Relaxed structures: Ibam Ti6Ge5(110) on P63/mmc V2AlC(0001)

2 cells of Ti6Ge5(110) on 14 of V2AlC(0001), with [1-11] along [01-10]; the film is strained by +4.3% and −0.4% in the plane and −1.1% along its normal. The learned potential PET-MAD placed the film on the substrate, for up to three pairs of terminations. DFT then relaxed up to 6 Å on each side of the interface, with the rest of the substrate held and the rest of the film rigid, and the same atoms of each slab alone.

The interface (28 Al, 28 C, 40 Ge, 48 Ti and 56 V atoms), relaxed in r2SCAN+rVV10:
200
Lattice="-8.6392 -4.9878 0 2.8797 -9.9757 0 0 0 40.32" pbc="T T F"
Al -5.758 -13.297 7.194
Al -2.878 -13.297 7.194
Al -4.318 -10.803 7.194
Al -1.438 -10.803 7.194
Al 1.441 -10.803 7.194
Al -5.758 -8.309 7.194
Al -2.878 -8.309 7.194
Al 0.001 -8.309 7.194
Al -7.198 -5.815 7.194
Al -4.318 -5.815 7.194
Al -1.438 -5.815 7.194
Al 1.441 -5.815 7.194
Al -2.878 -3.321 7.194
Al 0.002 -3.321 7.194
V -4.319 -14.13 9.399
V -5.759 -11.636 9.399
V -2.879 -11.636 9.399
V 0.001 -11.636 9.399
V -7.199 -9.143 9.399
V -4.319 -9.143 9.399
V -1.439 -9.143 9.399
V 1.441 -9.143 9.399
V -5.759 -6.649 9.399
V -2.879 -6.649 9.399
V 0.001 -6.649 9.399
V -4.319 -4.155 9.399
V -1.439 -4.155 9.399
V 0.001 -1.661 9.399
C -5.759 -14.96 10.522
C -4.319 -12.466 10.522
C -1.44 -12.466 10.522
C -5.759 -9.972 10.522
C -2.88 -9.972 10.522
C 0 -9.972 10.522
C -7.199 -7.478 10.522
C -4.319 -7.478 10.522
C -1.44 -7.478 10.522
C 1.44 -7.478 10.522
C -5.759 -4.984 10.522
C -2.88 -4.984 10.522
C 0 -4.984 10.522
C -1.44 -2.49 10.522
V -5.759 -13.298 11.655
V -2.879 -13.298 11.655
V -4.319 -10.804 11.655
V -1.44 -10.804 11.655
V 1.44 -10.804 11.655
V -5.759 -8.31 11.655
V -2.879 -8.31 11.655
V 0 -8.31 11.655
V -7.199 -5.816 11.655
V -4.319 -5.816 11.655
V -1.44 -5.816 11.655
V 1.44 -5.816 11.655
V -2.879 -3.323 11.655
V 0 -3.323 11.655
Al -5.759 -11.638 13.803
Al -2.88 -11.638 13.803
Al -7.199 -9.144 13.803
Al -4.32 -9.144 13.803
Al -1.44 -9.144 13.803
Al 1.44 -9.144 13.803
Al -5.76 -6.651 13.803
Al -2.88 -6.651 13.803
Al 0 -6.651 13.803
Al -7.199 -4.157 13.803
Al -4.32 -4.157 13.803
Al -1.44 -4.157 13.803
Al -2.88 -1.663 13.803
Al 0 -1.663 13.803
V -5.742 -13.325 15.941
V -4.311 -10.818 15.917
V -5.785 -8.313 15.949
V 1.425 -5.831 15.938
V -1.417 -10.791 15.952
V 1.421 -10.793 15.966
V -2.877 -8.283 15.95
V -0.009 -8.304 15.968
V -7.189 -5.825 15.966
V -4.318 -5.814 15.981
V -1.445 -5.82 15.964
V -5.733 -3.337 15.956
V -2.886 -3.304 15.967
V -0.002 -3.327 15.95
C -5.81 -10.013 17.033
C -2.876 -9.946 17.038
C -4.277 -12.49 17.057
C -1.403 -12.446 17.095
C -0.01 -9.95 17.131
C -7.22 -7.512 17.1
C -4.329 -7.483 17.053
C 1.432 -7.491 17.062
C -1.458 -7.446 17.112
C -8.635 -4.99 17.085
C -5.736 -5 17.11
C -2.88 -4.971 17.069
C -0.001 -4.998 17.07
C -1.459 -2.485 17.077
V -5.734 -11.716 18.114
V -2.838 -11.598 18.138
V -4.394 -9.216 18.083
V -1.472 -9.087 18.188
V 1.469 -9.121 18.225
V -5.777 -6.696 18.234
V 0.008 -6.659 18.238
V -7.172 -4.207 18.233
V -4.294 -4.124 18.245
V -1.412 -4.146 18.171
V -0.037 -1.673 18.163
V 0.042 -11.598 18.294
V -7.255 -9.193 18.255
V -2.905 -6.584 18.251
Ge -2.939 -13.062 20.026
Ge -4.213 -7.825 19.976
Ge -6.323 -10.794 20.229
Ge -7.474 -6.014 20.196
Ge -2.598 -4.79 20.288
Ge -1.055 -10.035 20.375
Ti -3.657 -10.448 20.534
Ti 1.481 -10.522 20.606
Ti 0.637 -7.958 20.581
Ti -5.005 -5.453 20.61
Ti -0.168 -5.386 20.649
Ti -0.686 -2.932 20.614
Ti -5.293 -13.249 20.756
Ti -6.346 -8.36 21.141
Ti -2.125 -7.506 21.189
Ti -3.735 -2.504 21.247
Ti -6.039 -11.073 22.728
Ti -7.471 -6.08 22.73
Ge -3.144 -11.691 22.815
Ge -3.798 -9.164 22.831
Ge 1.847 -8.97 22.798
Ge 0.403 -3.981 22.828
Ge -0.399 -6.936 22.936
Ge -4.504 -6.702 22.858
Ge -5.247 -4.167 22.876
Ge -1.857 -1.953 22.914
Ti -0.982 -9.801 23.005
Ti -2.447 -4.793 22.956
Ti -4.652 -13.421 24.208
Ti -6.079 -8.43 24.189
Ti -3.894 -2.471 24.607
Ti -2.419 -7.479 24.662
Ti 1.568 -10.427 25.038
Ti 0.128 -5.439 25.038
Ti -3.446 -10.409 25.133
Ti 0.84 -7.935 25.055
Ti -4.886 -5.422 25.133
Ti -0.6 -2.947 25.055
Ge -5.936 -11.087 25.226
Ge -7.376 -6.099 25.226
Ge -0.987 -9.777 25.738
Ge -2.427 -4.789 25.738
Ge -3.093 -13.003 26.162
Ge -4.533 -8.015 26.162
Ge -5.908 -13.758 26.621
Ge -7.348 -8.771 26.621
Ge -0.818 -7.004 27.046
Ge -2.258 -2.016 27.046
Ge -4.508 -10.68 27.556
Ti 1.645 -6.381 27.649
Ge -5.948 -5.692 27.556
Ti 0.205 -1.394 27.649
Ti -1.934 -11.345 27.746
Ti -2.639 -8.846 27.727
Ti -3.373 -6.357 27.746
Ti -4.079 -3.858 27.727
Ti 0.695 -9.297 28.154
Ti -0.745 -4.309 28.154
Ti -4.415 -13.352 28.559
Ti -5.855 -8.364 28.559
Ti -0.802 -7.003 29.732
Ti -2.242 -2.015 29.732
Ge -1.316 -9.828 29.816
Ge -2.756 -4.84 29.816
Ge -2.335 -12.811 29.921
Ge -3.775 -7.823 29.921
Ti -4.443 -10.686 30.022
Ge 2.05 -7.6 29.997
Ti -5.883 -5.698 30.022
Ge 1.319 -5.117 29.996
Ge 0.61 -2.612 29.997
Ge -0.121 -0.129 29.996
Ti 0.531 -9.335 31.545
Ti -0.909 -4.347 31.545
Ti -4.278 -13.341 31.617
Ti -5.718 -8.353 31.617
Ti -1.847 -11.305 31.991
Ti -2.557 -8.855 31.974
Ti -3.287 -6.317 31.991
Ti -3.997 -3.867 31.974
Ti 1.741 -6.355 32.347
Ti 0.301 -1.367 32.347
Ge -0.794 -7 32.412
Ge -2.234 -2.012 32.412
Ge -4.352 -10.672 32.592
Ge -5.792 -5.684 32.592
Ge 2.419 -8.862 33.148
Ge 0.979 -3.874 33.148

The strained slab of Ibam Ti6Ge5(110) alone (40 Ge and 48 Ti atoms), relaxed in r2SCAN+rVV10:
88
Lattice="-8.6392 -4.9878 0 2.8797 -9.9757 0 0 0 26.88" pbc="T T F"
Ge -2.821 -12.918 6.501
Ge -4.26 -7.93 6.501
Ge -6.121 -11.101 7.228
Ge -7.561 -6.113 7.228
Ti -3.572 -10.433 7.447
Ge -1.055 -9.766 7.423
Ti -5.011 -5.445 7.447
Ge -2.495 -4.778 7.423
Ti 1.438 -10.465 7.833
Ti -0.002 -5.477 7.833
Ti 0.717 -7.926 7.864
Ti -0.723 -2.938 7.864
Ti -4.621 -13.399 8.251
Ti -6.061 -8.411 8.251
Ti -2.447 -7.455 8.273
Ti -3.887 -2.467 8.273
Ge -3.121 -11.655 9.841
Ti -5.93 -11.064 9.798
Ge -3.843 -9.171 9.844
Ge -4.561 -6.667 9.841
Ti -7.37 -6.076 9.798
Ge -5.283 -4.183 9.844
Ge 1.95 -8.962 9.884
Ge 0.51 -3.974 9.884
Ge -0.555 -6.956 9.997
Ge -1.995 -1.968 9.997
Ti -0.967 -9.766 10.111
Ti -2.406 -4.778 10.111
Ti -4.624 -13.408 11.275
Ti -6.064 -8.421 11.275
Ti -2.52 -7.482 11.691
Ti -3.959 -2.494 11.691
Ti 1.545 -10.423 12.087
Ti 0.816 -7.932 12.104
Ti 0.105 -5.436 12.087
Ti -0.623 -2.944 12.104
Ti -3.47 -10.406 12.182
Ti -4.91 -5.418 12.182
Ge -5.96 -11.084 12.275
Ge -7.399 -6.096 12.275
Ge -1.01 -9.774 12.787
Ge -2.45 -4.786 12.787
Ge -3.116 -13 13.211
Ge -4.556 -8.012 13.211
Ge -5.931 -13.755 13.67
Ge -7.371 -8.768 13.67
Ge -0.841 -7.001 14.095
Ge -2.281 -2.013 14.095
Ge -4.531 -10.677 14.605
Ge -5.971 -5.689 14.605
Ti 1.622 -6.378 14.698
Ti 0.182 -1.39 14.698
Ti -1.957 -11.342 14.795
Ti -2.662 -8.843 14.776
Ti -3.396 -6.354 14.795
Ti -4.102 -3.855 14.776
Ti 0.672 -9.294 15.203
Ti -0.768 -4.306 15.203
Ti -4.438 -13.349 15.608
Ti -5.878 -8.361 15.608
Ti -0.825 -6.999 16.781
Ti -2.265 -2.012 16.781
Ge -1.339 -9.825 16.865
Ge -2.779 -4.837 16.865
Ge -2.358 -12.808 16.97
Ge -3.798 -7.82 16.97
Ge 2.027 -7.597 17.046
Ge 1.296 -5.114 17.045
Ge 0.587 -2.609 17.046
Ge -0.144 -0.126 17.045
Ti -4.466 -10.683 17.071
Ti -5.906 -5.695 17.071
Ti 0.508 -9.332 18.594
Ti -0.932 -4.344 18.594
Ti -4.301 -13.338 18.666
Ti -5.741 -8.35 18.666
Ti -1.87 -11.302 19.04
Ti -2.58 -8.852 19.023
Ti -3.31 -6.314 19.04
Ti -4.02 -3.864 19.023
Ti 1.718 -6.352 19.396
Ti 0.278 -1.364 19.396
Ge -0.817 -6.996 19.461
Ge -2.257 -2.009 19.461
Ge -4.375 -10.669 19.641
Ge -5.815 -5.681 19.641
Ge 2.396 -8.859 20.197
Ge 0.956 -3.871 20.197

The interface (28 Al, 28 C, 40 Ge, 48 Ti and 56 V atoms), relaxed in r2SCAN+rVV10:
200
Lattice="-8.6392 -4.9878 0 2.8797 -9.9757 0 0 0 40.32" pbc="T T F"
Al -5.758 -13.297 6.973
Al -2.878 -13.297 6.973
Al -4.318 -10.803 6.973
Al -1.438 -10.803 6.973
Al 1.441 -10.803 6.973
Al -5.758 -8.309 6.973
Al -2.878 -8.309 6.973
Al 0.001 -8.309 6.973
Al -7.198 -5.815 6.973
Al -4.318 -5.815 6.973
Al -1.438 -5.815 6.973
Al 1.441 -5.815 6.973
Al -2.878 -3.321 6.973
Al 0.002 -3.321 6.973
V -4.319 -14.13 9.178
V -5.759 -11.636 9.178
V -2.879 -11.636 9.178
V 0.001 -11.636 9.178
V -7.199 -9.143 9.178
V -4.319 -9.143 9.178
V -1.439 -9.143 9.178
V 1.441 -9.143 9.178
V -5.759 -6.649 9.178
V -2.879 -6.649 9.178
V 0.001 -6.649 9.178
V -4.319 -4.155 9.178
V -1.439 -4.155 9.178
V 0.001 -1.661 9.178
C -5.759 -14.96 10.301
C -4.319 -12.466 10.301
C -1.44 -12.466 10.301
C -5.759 -9.972 10.301
C -2.88 -9.972 10.301
C 0 -9.972 10.301
C -7.199 -7.478 10.301
C -4.319 -7.478 10.301
C -1.44 -7.478 10.301
C 1.44 -7.478 10.301
C -5.759 -4.984 10.301
C -2.88 -4.984 10.301
C 0 -4.984 10.301
C -1.44 -2.49 10.301
V -5.759 -13.298 11.433
V -2.879 -13.298 11.433
V -4.319 -10.804 11.433
V -1.44 -10.804 11.433
V 1.44 -10.804 11.433
V -5.759 -8.31 11.433
V -2.879 -8.31 11.433
V 0 -8.31 11.433
V -7.199 -5.816 11.433
V -4.319 -5.816 11.433
V -1.44 -5.816 11.433
V 1.44 -5.816 11.433
V -2.879 -3.323 11.433
V 0 -3.323 11.433
Al -5.759 -11.638 13.582
Al -2.88 -11.638 13.582
Al -7.199 -9.144 13.582
Al -4.32 -9.144 13.582
Al -1.44 -9.144 13.582
Al 1.44 -9.144 13.582
Al -5.76 -6.651 13.582
Al -2.88 -6.651 13.582
Al 0 -6.651 13.582
Al -7.199 -4.157 13.582
Al -4.32 -4.157 13.582
Al -1.44 -4.157 13.582
Al -2.88 -1.663 13.582
Al 0 -1.663 13.582
V -5.725 -13.315 15.727
V -2.891 -13.302 15.741
V -1.445 -10.789 15.732
V 1.421 -10.788 15.719
V -2.894 -8.291 15.742
V 0.011 -8.291 15.719
V -7.202 -5.832 15.734
V -4.343 -5.841 15.741
V -1.442 -5.814 15.715
V 1.472 -5.803 15.723
V -2.908 -3.306 15.711
V 0.008 -3.331 15.714
V -4.297 -10.802 15.754
V -5.766 -8.322 15.773
C 1.474 -7.481 16.827
C -1.43 -7.423 16.846
C -2.904 -4.982 16.796
C 0.006 -4.993 16.819
C -1.486 -2.497 16.807
C -4.275 -12.498 16.893
C -1.453 -12.45 16.855
C -5.744 -9.98 16.909
C 0.001 -9.957 16.872
C -2.881 -9.944 16.885
C -7.234 -7.516 16.889
C -4.325 -7.466 16.906
C -5.773 -5.02 16.863
C 0 -0.006 16.855
V -5.693 -11.689 17.94
V -1.417 -9.044 17.917
V -4.34 -4.154 17.925
V -1.442 -4.169 17.899
V -0.088 -1.693 17.903
V -2.841 -11.6 18.038
V -0.036 -11.625 18.03
V -4.321 -9.103 18.037
V 1.462 -9.113 17.983
V -5.822 -6.705 18.038
V -2.876 -6.598 18.012
V 0.066 -6.637 17.972
V -7.19 -4.222 18.047
V -7.248 -9.213 18.069
Ge -1.55 -10.284 19.934
Ge -2.891 -4.747 19.876
Ge -6.781 -11.044 20.003
Ge -7.708 -6 19.985
Ti -4.217 -10.585 20.179
Ti 0.147 -8.118 20.222
Ti -5.271 -5.43 20.212
Ti 1.17 -10.538 20.266
Ti -0.91 -2.927 20.297
Ti -0.517 -5.425 20.355
Ti -5.199 -13.35 20.59
Ti -6.393 -8.37 20.599
Ti -3.166 -7.735 20.551
Ti -4.579 -2.724 20.662
Ge -1.027 -7.071 22.321
Ge -3.782 -11.817 22.417
Ti -1.535 -9.877 22.404
Ge -4.493 -9.274 22.414
Ge 1.564 -8.973 22.449
Ge -5.145 -6.811 22.402
Ti -3.018 -4.911 22.384
Ge -5.999 -4.262 22.418
Ge -2.376 -2.041 22.354
Ge 0.27 -3.96 22.466
Ti -6.633 -11.183 22.61
Ti -8.081 -6.178 22.601
Ti -2.974 -7.562 23.831
Ti -4.403 -2.547 23.799
Ti -5.135 -13.46 24.253
Ti -6.525 -8.467 24.255
Ti -0.497 -5.538 24.523
Ti 0.94 -10.519 24.567
Ti 0.223 -8.025 24.583
Ti -1.205 -3.041 24.577
Ti -4.144 -10.54 24.689
Ti -5.583 -5.557 24.682
Ge -1.651 -9.879 24.88
Ge -3.084 -4.891 24.868
Ge -6.583 -11.168 25.306
Ge -8.023 -6.18 25.306
Ge -3.037 -12.929 25.73
Ge -4.477 -7.941 25.73
Ge -1.662 -7.186 26.189
Ge -3.102 -2.198 26.189
Ge 1.887 -8.953 26.614
Ge 0.447 -3.965 26.614
Ge -3.062 -10.264 27.124
Ge -4.502 -5.276 27.124
Ti -0.576 -9.575 27.217
Ti -2.016 -4.588 27.217
Ti -4.931 -12.098 27.295
Ti -5.637 -9.6 27.314
Ti -6.371 -7.111 27.295
Ti -7.077 -4.612 27.314
Ti 0.435 -6.626 27.692
Ti -1.005 -1.638 27.692
Ti -1.755 -12.588 28.116
Ti -3.195 -7.601 28.116
Ti 1.881 -8.934 29.274
Ti 0.441 -3.946 29.274
Ge -6.184 -11.106 29.405
Ge -7.624 -6.118 29.405
Ge -0.28 -10.829 29.511
Ge -0.996 -8.36 29.514
Ge -1.72 -5.841 29.511
Ge -2.436 -3.372 29.514
Ge -3.773 -13.125 29.574
Ti -3.163 -10.267 29.601
Ge -5.213 -8.137 29.574
Ti -4.603 -5.279 29.601
Ti 0.432 -6.601 30.89
Ti -1.008 -1.613 30.89
Ti -1.6 -12.545 31.229
Ti -3.04 -7.557 31.229
Ti -5.056 -12.099 31.649
Ti -5.757 -9.696 31.647
Ti -6.496 -7.111 31.649
Ti -7.197 -4.708 31.647
Ti -0.685 -9.603 31.87
Ge 1.815 -8.984 31.913
Ti -2.124 -4.615 31.87
Ge 0.375 -3.996 31.913
Ge -3.199 -10.281 32.169
Ge -4.639 -5.293 32.169
Ge -1.119 -7.048 32.947
Ge -2.559 -2.06 32.947
Ge 1.419 -6.844 33.381
Ge -0.021 -1.856 33.381

The strained slab of Ibam Ti6Ge5(110) alone (40 Ge and 48 Ti atoms), relaxed in r2SCAN+rVV10:
88
Lattice="-8.6392 -4.9878 0 2.8797 -9.9757 0 0 0 26.88" pbc="T T F"
Ge -1.548 -9.831 6.61
Ge -2.983 -4.848 6.611
Ge -6.519 -11.139 6.772
Ge -7.958 -6.152 6.773
Ti -4.039 -10.484 7.031
Ti -5.477 -5.494 7.031
Ti 1.023 -10.456 7.215
Ti 0.303 -8.004 7.245
Ti -0.415 -5.466 7.221
Ti -1.138 -3.017 7.251
Ti -5.186 -13.465 7.704
Ti -1.542 -12.512 7.692
Ti -6.622 -8.477 7.702
Ti -2.983 -7.523 7.691
Ti -1.586 -9.84 9.237
Ti -3.054 -4.856 9.237
Ge -3.757 -11.767 9.258
Ge -4.492 -9.242 9.258
Ge -0.896 -6.966 9.296
Ge -5.198 -6.78 9.258
Ge -5.935 -4.255 9.258
Ge -2.339 -1.971 9.297
Ge 1.544 -8.984 9.402
Ge 0.113 -3.994 9.404
Ti -6.647 -11.155 9.497
Ti -8.089 -6.168 9.498
Ti -1.53 -12.503 10.682
Ti -2.969 -7.514 10.682
Ti -5.118 -13.437 11.1
Ti -6.555 -8.448 11.102
Ti 0.927 -10.495 11.505
Ti 0.211 -8.002 11.512
Ti -0.513 -5.508 11.502
Ti -1.229 -3.014 11.509
Ti -4.165 -10.518 11.575
Ti -5.605 -5.53 11.574
Ge -1.665 -9.856 11.738
Ge -3.104 -4.868 11.738
Ge -6.601 -11.144 12.194
Ge -8.041 -6.157 12.194
Ge -3.054 -12.906 12.618
Ge -4.494 -7.918 12.618
Ge -1.679 -7.163 13.077
Ge -3.119 -2.175 13.077
Ge 1.869 -8.93 13.502
Ge 0.43 -3.942 13.502
Ge -3.08 -10.241 14.012
Ge -4.52 -5.253 14.012
Ti -0.594 -9.552 14.105
Ti -2.033 -4.564 14.105
Ti -4.948 -12.075 14.183
Ti -5.654 -9.577 14.202
Ti -6.388 -7.087 14.183
Ti -7.094 -4.589 14.202
Ti 0.417 -6.602 14.58
Ti -1.023 -1.615 14.58
Ti -1.773 -12.565 15.004
Ti -3.212 -7.577 15.004
Ti 1.863 -8.911 16.162
Ti 0.424 -3.923 16.162
Ge -6.202 -11.083 16.293
Ge -7.642 -6.095 16.293
Ge -0.298 -10.806 16.399
Ge -1.014 -8.337 16.401
Ge -1.738 -5.818 16.399
Ge -2.453 -3.349 16.401
Ge -3.79 -13.101 16.462
Ti -3.18 -10.244 16.489
Ge -5.23 -8.114 16.462
Ti -4.62 -5.256 16.489
Ti 0.414 -6.578 17.777
Ti -1.026 -1.59 17.777
Ti -1.618 -12.522 18.116
Ti -3.058 -7.534 18.116
Ti -5.074 -12.075 18.537
Ti -5.774 -9.672 18.535
Ti -6.514 -7.087 18.537
Ti -7.214 -4.684 18.535
Ti -0.702 -9.579 18.758
Ge 1.798 -8.96 18.801
Ti -2.142 -4.591 18.758
Ge 0.358 -3.973 18.801
Ge -3.216 -10.257 19.056
Ge -4.656 -5.269 19.056
Ge -1.137 -7.025 19.835
Ge -2.576 -2.037 19.835
Ge 1.402 -6.82 20.269
Ge -0.038 -1.832 20.269

The interface (28 Al, 28 C, 40 Ge, 48 Ti and 56 V atoms), relaxed in r2SCAN+rVV10:
200
Lattice="-8.6392 -4.9878 0 2.8797 -9.9757 0 0 0 40.32" pbc="T T F"
Al -5.758 -13.297 7.267
Al -2.878 -13.297 7.267
Al -4.318 -10.803 7.267
Al -1.438 -10.803 7.267
Al 1.441 -10.803 7.267
Al -5.758 -8.309 7.267
Al -2.878 -8.309 7.267
Al 0.001 -8.309 7.267
Al -7.198 -5.815 7.267
Al -4.318 -5.815 7.267
Al -1.438 -5.815 7.267
Al 1.441 -5.815 7.267
Al -2.878 -3.321 7.267
Al 0.002 -3.321 7.267
V -4.319 -14.13 9.471
V -5.759 -11.636 9.471
V -2.879 -11.636 9.471
V 0.001 -11.636 9.471
V -7.199 -9.143 9.471
V -4.319 -9.143 9.471
V -1.439 -9.143 9.471
V 1.441 -9.143 9.471
V -5.759 -6.649 9.471
V -2.879 -6.649 9.471
V 0.001 -6.649 9.471
V -4.319 -4.155 9.471
V -1.439 -4.155 9.471
V 0.001 -1.661 9.471
C -5.759 -14.96 10.595
C -4.319 -12.466 10.595
C -1.44 -12.466 10.595
C -5.759 -9.972 10.595
C -2.88 -9.972 10.595
C 0 -9.972 10.595
C -7.199 -7.478 10.595
C -4.319 -7.478 10.595
C -1.44 -7.478 10.595
C 1.44 -7.478 10.595
C -5.759 -4.984 10.595
C -2.88 -4.984 10.595
C 0 -4.984 10.595
C -1.44 -2.49 10.595
V -5.759 -13.298 11.727
V -2.879 -13.298 11.727
V -4.319 -10.804 11.727
V -1.44 -10.804 11.727
V 1.44 -10.804 11.727
V -5.759 -8.31 11.727
V -2.879 -8.31 11.727
V 0 -8.31 11.727
V -7.199 -5.816 11.727
V -4.319 -5.816 11.727
V -1.44 -5.816 11.727
V 1.44 -5.816 11.727
V -2.879 -3.323 11.727
V 0 -3.323 11.727
Al -5.759 -11.638 13.875
Al -2.88 -11.638 13.875
Al -7.199 -9.144 13.875
Al -4.32 -9.144 13.875
Al -1.44 -9.144 13.875
Al 1.44 -9.144 13.875
Al -5.76 -6.651 13.875
Al -2.88 -6.651 13.875
Al 0 -6.651 13.875
Al -7.199 -4.157 13.875
Al -4.32 -4.157 13.875
Al -1.44 -4.157 13.875
Al -2.88 -1.663 13.875
Al 0 -1.663 13.875
V -5.793 -13.279 16.02
V -2.888 -13.297 15.983
V -4.315 -10.793 15.997
V -1.387 -10.819 16.004
V -5.786 -8.315 16.046
V -2.857 -8.304 15.988
V 0.025 -8.273 16.039
V -7.236 -5.865 16.029
V -4.343 -5.827 16.001
V -2.865 -3.321 16.041
V -1.444 -0.856 16.033
V -1.423 -5.801 16.052
V 1.423 -5.804 16.08
V -0.032 -3.337 16.101
C -4.321 -12.447 17.105
C -2.799 -9.976 17.078
C 0.056 -9.967 17.123
C -4.334 -7.487 17.13
C -5.817 -5.011 17.098
C -2.899 -4.974 17.122
C -4.318 -2.502 17.133
C -0.049 -0.042 17.127
C -5.751 -9.97 17.17
C -7.247 -7.5 17.211
C -1.421 -7.458 17.155
C 1.446 -7.438 17.223
C -0.04 -4.996 17.249
C -1.465 -2.498 17.228
V -4.396 -14.136 18.131
V -2.863 -11.613 18.217
V -4.208 -9.188 18.179
V -1.351 -9.156 18.205
V -2.904 -6.632 18.169
V -4.392 -4.211 18.191
V -5.716 -11.614 18.311
V -0.001 -11.585 18.314
V -7.222 -9.171 18.34
V 1.49 -9.113 18.281
V -5.819 -6.663 18.302
V 0.003 -6.642 18.416
V -1.548 -4.156 18.388
V -0.048 -1.671 18.374
Ge -3.335 -13.351 20.032
Ge -5.479 -8.537 19.981
Ge -2.36 -8.075 20.072
Ge -3.52 -3.147 20.139
Ge -4.141 -10.926 20.453
Ge 0.945 -10.063 20.483
Ge -0.404 -5.004 20.489
Ge -5.365 -6.135 20.838
Ti -5.918 -13.023 20.869
Ti -1.623 -10.644 20.864
Ti -2.869 -5.622 20.901
Ti -7.875 -5.376 20.861
Ti -6.639 -10.575 21.018
Ti -7.534 -7.904 20.989
Ti -0.29 -7.631 21.607
Ti -1.638 -2.54 21.622
Ti -3.968 -8.507 21.971
Ti -5.204 -3.661 22.16
Ti 1.067 -9.843 23.094
Ti -0.303 -4.921 23.115
Ge 1.793 -7.023 23.195
Ge 0.363 -1.885 23.218
Ge -4.636 -14.021 23.286
Ge -1.044 -11.746 23.281
Ti -4.097 -11.156 23.333
Ge -1.809 -9.337 23.253
Ge -6.1 -9.047 23.305
Ge -2.477 -6.807 23.285
Ge -3.031 -4.342 23.274
Ti -5.457 -6.197 23.462
Ti -0.281 -7.564 24.637
Ti -1.687 -2.527 24.655
Ti -3.945 -8.521 25.082
Ti -5.385 -3.533 25.082
Ti -5.776 -13.024 25.475
Ti -6.504 -10.533 25.458
Ti -7.216 -8.037 25.475
Ti -7.944 -5.545 25.458
Ti -1.49 -10.55 25.552
Ge 1 -9.873 25.646
Ti -2.93 -5.562 25.552
Ge -0.44 -4.885 25.646
Ge -3.95 -11.183 26.158
Ge -5.389 -6.195 26.158
Ge -1.843 -7.956 26.582
Ge -3.283 -2.968 26.582
Ge 0.972 -7.201 27.04
Ge -0.468 -2.213 27.04
Ge -4.118 -13.956 27.465
Ge -5.558 -8.968 27.465
Ge -0.429 -10.279 27.975
Ge -1.869 -5.291 27.975
Ti -2.312 -12.11 28.135
Ti -3.017 -9.618 28.143
Ti 2.058 -9.59 28.069
Ti -3.752 -7.122 28.135
Ti -4.457 -4.631 28.143
Ti 0.618 -4.603 28.069
Ti -5.605 -11.653 28.545
Ti -7.045 -6.665 28.545
Ti -0.548 -7.615 28.97
Ti -1.988 -2.627 28.97
Ti -4.094 -13.948 30.161
Ge -3.625 -11.126 30.246
Ti -5.534 -8.96 30.161
Ge -5.065 -6.138 30.246
Ge -2.62 -8.155 30.348
Ge -4.06 -3.167 30.348
Ge 1.668 -8.346 30.39
Ge 0.97 -5.88 30.39
Ge 0.228 -3.358 30.39
Ge -0.47 -0.892 30.39
Ti -0.558 -10.283 30.453
Ti -1.998 -5.295 30.453
Ti -5.525 -11.616 31.936
Ti -0.554 -7.61 31.927
Ti -6.965 -6.628 31.936
Ti -1.994 -2.622 31.927
Ti -2.398 -12.108 32.405
Ti -3.113 -9.654 32.426
Ti -3.838 -7.12 32.405
Ti -4.553 -4.666 32.426
Ti 1.95 -9.626 32.623
Ti 0.51 -4.638 32.623
Ge -4.213 -13.966 32.93
Ge -5.653 -8.978 32.93
Ge -0.523 -10.27 33.075
Ge -1.963 -5.282 33.075

The strained slab of Ibam Ti6Ge5(110) alone (40 Ge and 48 Ti atoms), relaxed in r2SCAN+rVV10:
88
Lattice="-8.6392 -4.9878 0 2.8797 -9.9757 0 0 0 26.88" pbc="T T F"
Ge -3.539 -13.37 6.645
Ge -4.979 -8.382 6.645
Ge -2.467 -8.153 6.992
Ge -3.907 -3.165 6.992
Ge 1.089 -9.83 7.781
Ge -0.351 -4.842 7.781
Ge -3.933 -11.112 8.006
Ge -5.373 -6.124 8.006
Ti -1.411 -10.531 8.106
Ti -2.851 -5.543 8.106
Ti -5.683 -12.99 8.294
Ti -6.445 -10.422 8.345
Ti -7.123 -8.002 8.294
Ti -7.885 -5.434 8.345
Ti -0.583 -7.585 8.727
Ti -2.023 -2.597 8.727
Ti -4.003 -8.506 9.094
Ti -5.443 -3.518 9.094
Ti 0.969 -9.894 10.368
Ge 1.652 -7.004 10.378
Ti -0.471 -4.906 10.368
Ge 0.213 -2.016 10.378
Ge -1.146 -11.762 10.471
Ge -1.866 -9.299 10.464
Ge -2.586 -6.774 10.471
Ge -3.306 -4.311 10.464
Ge -4.585 -13.993 10.576
Ge -6.025 -9.006 10.576
Ti -4.04 -11.174 10.681
Ti -5.48 -6.186 10.681
Ti -0.369 -7.539 11.852
Ti -1.809 -2.551 11.852
Ti -4.021 -8.513 12.291
Ti -5.461 -3.525 12.291
Ti -5.851 -13.017 12.684
Ti -6.58 -10.526 12.667
Ti -7.291 -8.029 12.684
Ti -8.02 -5.538 12.667
Ti -1.566 -10.543 12.762
Ti -3.005 -5.555 12.762
Ge 0.924 -9.865 12.855
Ge -0.515 -4.877 12.855
Ge -4.025 -11.175 13.367
Ge -5.465 -6.187 13.367
Ge -1.919 -7.949 13.791
Ge -3.358 -2.961 13.791
Ge 0.896 -7.194 14.25
Ge -0.544 -2.206 14.25
Ge -4.194 -13.948 14.675
Ge -5.634 -8.96 14.675
Ge -0.504 -10.272 15.185
Ge -1.944 -5.284 15.185
Ti -2.387 -12.103 15.345
Ti 1.982 -9.583 15.278
Ti -3.827 -7.115 15.345
Ti 0.542 -4.595 15.278
Ti -3.092 -9.611 15.353
Ti -4.532 -4.623 15.353
Ti -5.681 -11.646 15.754
Ti -7.121 -6.658 15.754
Ti -0.623 -7.607 16.179
Ti -2.063 -2.619 16.179
Ti -4.169 -13.941 17.371
Ti -5.609 -8.953 17.371
Ge -3.7 -11.119 17.455
Ge -5.14 -6.131 17.455
Ge 1.592 -8.339 17.599
Ge -2.695 -8.147 17.557
Ge 0.894 -5.872 17.599
Ge 0.153 -3.351 17.599
Ge -4.135 -3.159 17.557
Ge -0.546 -0.884 17.599
Ti -0.634 -10.276 17.663
Ti -2.073 -5.288 17.663
Ti -5.6 -11.608 19.146
Ti -0.63 -7.602 19.136
Ti -7.04 -6.62 19.146
Ti -2.07 -2.614 19.136
Ti -2.473 -12.1 19.615
Ti -3.188 -9.646 19.636
Ti -3.913 -7.112 19.615
Ti -4.628 -4.659 19.636
Ti 1.875 -9.618 19.832
Ti 0.435 -4.63 19.832
Ge -4.289 -13.958 20.14
Ge -5.728 -8.97 20.14
Ge -0.599 -10.262 20.285
Ge -2.038 -5.275 20.285
